Relaxed structures from a DFT study of one B atom on free-standing pristine monolayer h-BN

They can include metastable forms, forms that only their symmetry keeps from distorting, and reference structures, such as a clean host or a free molecule. Many lattices were held, and may come from another functional. Learned potentials proposed many of the starting structures, and made any amorphous part.

A sheet (37 B and 36 N atoms, net moment 1 μB), relaxed in r2SCAN+rVV10:
73
Lattice="14.9898 0 0 -7.4949 12.9816 0 0 0 14" pbc="T T F"
N 6.244 0.727 6.033
B 4.995 1.448 6.049
B 7.493 1.448 6.045
N 4.995 2.89 6.04
N 7.494 2.89 6.036
B 3.749 3.613 6.043
B 6.245 3.612 6.03
B 8.74 3.613 6.038
N -1.25 5.055 6.032
N 1.249 5.056 6.019
N 3.746 5.053 6.02
N 6.244 5.053 6.024
N 8.743 5.053 6.015
N 11.24 5.056 6.015
B -2.501 5.778 6.008
B 0 5.778 6.009
B 2.5 5.778 6.011
B 4.996 5.776 6.025
B 7.493 5.776 6.024
B 9.989 5.778 6.006
N -2.5 7.218 5.982
N -0.002 7.218 5.983
N 2.497 7.217 6.001
N 4.995 7.216 6.043
N 7.494 7.216 6.042
N 9.992 7.217 5.999
B -3.75 7.94 5.993
B -1.251 7.94 5.98
B 1.249 7.94 5.993
B 3.747 7.938 6.034
B 8.742 7.938 6.033
N -3.748 9.381 6.005
N -1.251 9.382 5.982
N 1.247 9.381 6.003
B -2.5 10.102 6
B -0.001 10.102 5.998
N -2.501 11.545 6.019
N -0.001 11.545 6.016
B -1.251 12.266 6.021
N 3.745 0.727 6.081
N 8.744 0.727 6.074
B 2.501 1.449 6.129
B 9.988 1.449 6.122
N 0.002 2.899 6.123
N 2.497 2.89 6.08
N 9.992 2.89 6.073
N 12.487 2.899 6.12
B -1.25 3.621 6.098
B 1.256 3.62 6.069
B 11.233 3.62 6.064
B 6.244 7.94 6.083
N 3.743 9.377 6.068
N 8.746 9.377 6.068
B -4.999 10.1 6.056
B 2.498 10.1 6.054
N -4.998 11.545 6.097
N 2.498 11.545 6.091
B -3.75 12.264 6.065
B 1.249 12.264 6.059
N 1.246 0.729 6.23
N 11.243 0.729 6.225
N 6.244 9.375 6.168
B 4.991 10.096 6.175
B 7.498 10.096 6.176
B -6.251 12.25 6.215
B 3.75 12.25 6.21
B 0.032 1.479 6.255
B 12.457 1.479 6.252
N 4.979 11.526 6.291
N 7.509 11.526 6.294
N 13.739 0.769 6.479
B 6.244 12.192 6.62
B 13.74 0.32 8.02

A sheet (37 B and 36 N atoms, net moment 1 μB), relaxed in r2SCAN+rVV10:
73
Lattice="14.9898 0 0 -7.4949 12.9816 0 0 0 14" pbc="T T F"
N 6.243 0.707 6.019
N 8.744 0.707 6.014
B 7.494 1.427 6.015
N 7.494 2.87 6.021
B 6.245 3.591 6.04
B 8.743 3.591 6.027
N 6.244 5.033 6.031
N 8.743 5.033 6.015
N 11.241 5.034 6.048
B -2.508 5.763 6.041
B 4.998 5.756 6.041
B 7.494 5.755 6.017
B 9.99 5.756 6.015
N -2.501 7.199 5.991
N -0.001 7.198 6.017
N 2.498 7.199 6.018
N 4.996 7.197 6.023
N 7.494 7.196 6.019
N 9.992 7.197 5.996
B -3.752 7.921 5.99
B -1.252 7.921 5.991
B 1.249 7.921 6.004
B 3.749 7.921 6.017
B 6.246 7.919 6.031
B 8.742 7.92 6.017
N -3.749 9.361 5.994
N -1.25 9.361 5.972
N 1.248 9.361 5.983
N 3.746 9.36 6.014
N 8.743 9.359 6.049
B -4.999 10.082 6.04
B -2.501 10.083 5.988
B -0.001 10.083 5.976
B 2.498 10.083 6.001
N -2.5 11.525 6.008
N -0.001 11.525 5.981
N 2.497 11.524 6.012
B -1.251 12.246 6.001
B 1.249 12.246 6
N 3.745 0.706 6.109
N 11.242 0.706 6.098
B 4.994 1.426 6.068
B 9.994 1.426 6.056
N 4.994 2.87 6.08
N 9.993 2.87 6.06
B 3.75 3.592 6.13
B 11.237 3.592 6.105
N -1.254 5.042 6.102
N 1.251 5.043 6.118
N 3.747 5.034 6.08
B -0.001 5.764 6.085
B 2.505 5.763 6.067
N 6.244 9.359 6.06
B 4.996 10.081 6.053
B 7.494 10.083 6.101
N -4.995 11.52 6.087
N 4.992 11.52 6.09
B -3.75 12.244 6.069
B 3.747 12.243 6.068
B 2.493 1.412 6.23
B 12.494 1.412 6.217
N 2.495 2.873 6.237
N 12.492 2.873 6.218
B -1.283 3.623 6.244
N 7.494 11.518 6.194
B -6.242 12.24 6.2
B 6.24 12.24 6.199
N 1.264 0.688 6.315
N 13.723 0.688 6.309
B 1.281 3.623 6.257
N -0.003 2.915 6.483
B -0.002 1.356 6.635
B -0.007 2.478 8.028

A sheet (37 B and 36 N atoms, net moment 1 μB), relaxed in r2SCAN+rVV10:
73
Lattice="14.9898 0 0 -7.4949 12.9816 0 0 0 14" pbc="T T F"
N 6.26 0.706 5.813
B 5.015 1.429 5.83
N 5.006 2.871 5.807
N 7.504 2.872 5.817
B 6.256 3.593 5.786
N 3.756 5.035 5.85
N 6.254 5.036 5.775
N 8.753 5.036 5.819
B 5.005 5.757 5.812
B 7.504 5.756 5.786
N 5.006 7.2 5.847
N 7.505 7.199 5.806
N 10.007 7.196 5.815
B 8.758 7.913 5.83
N 3.77 0.706 5.908
B 7.506 1.429 5.852
B 3.758 3.594 5.877
B 8.751 3.594 5.893
B 2.507 5.756 5.91
B 10.003 5.755 5.853
N -2.484 7.192 5.904
N 0.01 7.192 5.941
N 2.508 7.199 5.9
B -3.733 7.915 5.852
B -1.237 7.916 5.91
B 1.26 7.919 5.925
B 3.757 7.921 5.907
B 6.255 7.919 5.873
N -3.733 9.36 5.856
N -1.234 9.359 5.876
N 1.265 9.365 5.941
N 8.762 9.352 5.906
B -4.982 10.078 5.92
B -2.483 10.08 5.862
B 0.015 10.083 5.909
N -2.484 11.523 5.855
N 0.018 11.525 5.903
B -3.731 12.245 5.92
B -1.232 12.245 5.851
N 8.748 0.708 5.965
N 2.513 2.873 6.013
N 1.26 5.035 6.006
N 11.248 5.04 5.967
B 0.006 5.748 6.029
B -2.488 5.751 6.007
N 3.758 9.361 6.002
N 6.257 9.358 6.008
B 2.513 10.091 6.027
N -4.984 11.524 6.008
B 1.264 12.249 6.005
B 2.539 1.431 6.061
N 9.988 2.88 6.084
B 1.265 3.6 6.122
N -1.243 5.021 6.138
B 5.003 10.075 6.117
B 7.518 10.056 6.056
N 2.518 11.536 6.136
B 9.973 1.435 6.173
B 11.232 3.616 6.174
B -6.216 12.236 6.238
N 1.314 0.711 6.315
N 7.53 11.477 6.313
N 0.032 2.888 6.4
B -1.256 3.593 6.401
N 5.004 11.499 6.396
B 3.749 12.261 6.398
N 11.179 0.73 6.534
N 12.446 2.924 6.534
B 0.156 1.483 6.663
B 6.283 12.094 6.661
B 12.206 1.599 7.094
B 13.923 0.608 7.42
N 12.987 1.15 8.225
